Relaxed structures from a DFT study of the aqueous cleavage of the Si-Cl bond of Si(SiH3)3-Cl (a cluster model of silicon after a halogen's etch) by F⁻; 4 further explicit waters

They can include metastable forms and fragments. Learned potentials proposed many of the starting structures.

The reactants' complex (1 Cl, 1 F, 17 H, 4 O and 4 Si atoms, charge -1, singlet), relaxed in B3LYP-D4 in a continuum of water:
27
pbc="F F F"
Si -1.762 1.606 -2.154
Si -0.821 1.86 -0.019
Si -1.468 0.247 1.555
Si 1.432 2.508 0.014
Cl -1.875 3.581 0.802
F 1.935 -1.71 0.325
O 2.132 -0.798 2.754
O -1.262 -2.419 -1.506
O 0.49 -0.216 -1.14
O 0.419 -3.808 0.284
H -2.523 0.333 -2.24
H -0.705 1.602 -3.198
H -2.697 2.728 -2.436
H -2.951 0.135 1.513
H -0.879 -1.091 1.329
H -1.081 0.727 2.909
H 2.234 1.58 0.85
H 1.991 2.518 -1.363
H 1.565 3.877 0.582
H 2.057 -1.127 1.816
H 2.132 0.167 2.673
H -0.767 -3.001 -0.887
H -0.742 -1.587 -1.475
H 1.092 -0.779 -0.557
H 1.008 -0.027 -1.937
H 0.017 -3.889 1.161
H 1.026 -3.015 0.347

The products' complex (1 Cl, 1 F, 17 H, 4 O and 4 Si atoms, charge -1, singlet), relaxed in B3LYP-D4 in a continuum of water:
27
pbc="F F F"
Si 1.562 0.25 0.893
Si 1.872 0.85 -1.356
Si 1.368 -0.852 -2.893
Si 1.05 2.973 -1.928
Cl -1.075 0.563 -1.158
F 3.54 1.021 -1.492
O -2.355 1.776 1.519
O -1.588 -2.41 -0.321
O -1.237 -2.58 2.39
O -1.858 -0.145 3.486
H 2.893 0.205 1.569
H 0.729 1.234 1.627
H 0.958 -1.098 1.027
H 0.755 -2.034 -2.233
H 2.63 -1.317 -3.542
H 0.465 -0.381 -3.974
H 0.284 3.591 -0.817
H 0.194 2.931 -3.142
H 2.199 3.879 -2.23
H -1.948 1.422 0.702
H -2.181 1.087 2.2
H -1.419 -1.478 -0.594
H -0.917 -2.923 -0.799
H -1.335 -2.531 1.406
H -0.287 -2.711 2.535
H -1.654 -1.031 3.092
H -2.643 -0.291 4.035

An intermediate (1 Cl, 1 F, 17 H, 4 O and 4 Si atoms, charge -1, singlet), relaxed in B3LYP-D4 in a continuum of water:
27
pbc="F F F"
Si 1.059 0.165 3.9
Si 0.681 0.377 1.601
Si -1.515 0.006 0.884
Si 1.891 2.05 0.502
Cl -0.562 2.627 2.531
F 1.467 -1.033 1.001
O -0.925 -2.904 -2.339
O -2.313 -0.645 -3.088
O 1.297 -1.34 -1.781
O -0.042 0.849 -2.739
H 1.852 1.303 4.434
H 1.832 -1.08 4.195
H -0.215 0.072 4.659
H -1.972 1.05 -0.069
H -1.625 -1.308 0.182
H -2.459 -0.039 2.031
H 1.02 2.833 -0.415
H 2.97 1.45 -0.341
H 2.549 2.982 1.453
H -1.294 -3.242 -1.509
H -1.509 -2.145 -2.586
H -1.556 -0.021 -2.951
H -2.971 -0.389 -2.424
H 0.551 -1.969 -1.932
H 1.41 -1.31 -0.813
H -0.125 1.533 -2.057
H 0.504 0.13 -2.329
